Relaxed surfaces of NaSbSe2 (Fd-3m)

Miller indices refer to the conventional cell with roughly a = 11.8 Å. A slab's termination, or an adsorbate's site, needn't be the most stable one. Unless it was free, the lattice is the bulk crystal's, which may come from another functional.

A (210) slab (16 Na, 16 Sb and 32 Se atoms), relaxed in r2SCAN:
64
Lattice="11.8045 0 0 -5.9023 13.1978 0 0 0 26.7461" pbc="T T F"
Se 2.994 2.583 7.332
Na 5.932 2.54 7.41
Se 8.951 2.726 7.473
Sb -0.061 2.813 7.522
Se 0.005 5.185 8.485
Na 2.972 5.248 8.57
Sb 8.791 5.015 8.768
Se 6 5.081 8.781
Se 0.122 1.432 9.719
Sb 2.962 1.51 9.659
Se 5.952 1.322 10.031
Na 8.917 1.304 10.036
Na -0.007 7.923 10.029
Se 2.964 7.998 10.015
Se -3.023 7.954 10.249
Sb 5.913 7.924 10.291
Se 3.064 3.726 11.077
Sb 5.895 3.744 11.112
Na 0.047 4.006 11.233
Se 8.89 4.003 11.17
Se 5.766 10.412 11.324
Sb 3.041 10.243 11.385
Na -3.031 10.598 11.45
Se -0.095 10.577 11.51
Se 5.818 6.668 12.533
Na 2.882 6.564 12.574
Sb -2.839 6.845 12.64
Se -0.139 6.694 12.652
Na 5.885 13.19 12.706
Se 2.992 0.058 12.755
Sb -0.093 13.088 12.831
Se 2.893 13.188 12.964
Se 2.893 9.249 13.782
Sb -0.093 9.349 13.915
Se -2.91 9.181 13.991
Na 5.885 9.246 14.04
Sb 3.063 2.393 14.106
Se 5.763 2.544 14.094
Se -0.085 2.57 14.213
Na 8.785 2.675 14.172
Se -0.095 11.859 15.236
Na -3.031 11.838 15.296
Se 5.766 12.024 15.422
Sb 3.041 12.194 15.362
Na 5.949 5.232 15.513
Se 2.987 5.235 15.576
Sb -0.008 5.494 15.634
Se 8.966 5.513 15.669
Sb 0.011 1.315 16.455
Se 2.879 1.285 16.497
Se 8.866 1.24 16.731
Na 5.895 1.316 16.717
Se 0.05 7.916 16.715
Na 3.014 7.934 16.71
Se 6.024 7.806 17.027
Sb -2.94 7.728 17.088
Se 0.098 4.158 17.965
Sb 2.889 4.223 17.978
Na 8.874 3.99 18.176
Se 5.907 4.053 18.261
Sb 5.841 6.425 19.224
Se 3.048 6.512 19.273
Na 0.029 6.699 19.336
Se -2.908 6.655 19.414

A (110) slab (12 Na, 12 Sb and 24 Se atoms), relaxed in r2SCAN:
48
Lattice="8.347 0 0 0 11.8045 0 0 0 27.3406" pbc="T T F"
Na 0 0 7.41
Se 8.298 2.983 7.424
Se 0.049 8.821 7.424
Sb 0 5.902 7.563
Se 6.379 5.834 9.222
Se 1.968 5.97 9.222
Sb 6.524 2.914 9.32
Sb 1.823 8.89 9.32
Na 2.081 2.977 9.433
Na 6.266 8.828 9.433
Se 6.362 0.025 9.505
Se 1.985 11.78 9.505
Sb 0 0 11.3
Se 8.186 2.916 11.34
Se 0.161 8.888 11.34
Na 0 5.902 11.478
Na 4.174 5.902 11.488
Se 4.136 2.894 11.693
Se 4.211 8.91 11.693
Sb 4.174 0 11.79
Se 6.146 0.06 13.651
Na 1.994 2.951 13.67
Sb 5.938 2.951 13.67
Se 6.146 5.842 13.69
Se 2.201 5.963 13.69
Sb 2.409 8.853 13.67
Na 6.353 8.853 13.67
Se 2.201 11.744 13.651
Se 4.136 3.008 15.647
Sb 4.174 5.902 15.551
Se 4.211 8.796 15.647
Na 0 0 15.862
Na 4.174 0 15.852
Se 8.186 2.986 16
Sb 0 5.902 16.04
Se 0.161 8.818 16
Se 1.985 5.927 17.835
Se 6.362 5.877 17.835
Na 2.081 2.925 17.908
Na 6.266 8.879 17.908
Sb 6.524 2.988 18.021
Sb 1.823 8.817 18.021
Se 6.379 0.068 18.118
Se 1.968 11.736 18.118
Sb 0 0 19.778
Se 8.298 2.919 19.917
Na 0 5.902 19.931
Se 0.049 8.885 19.917
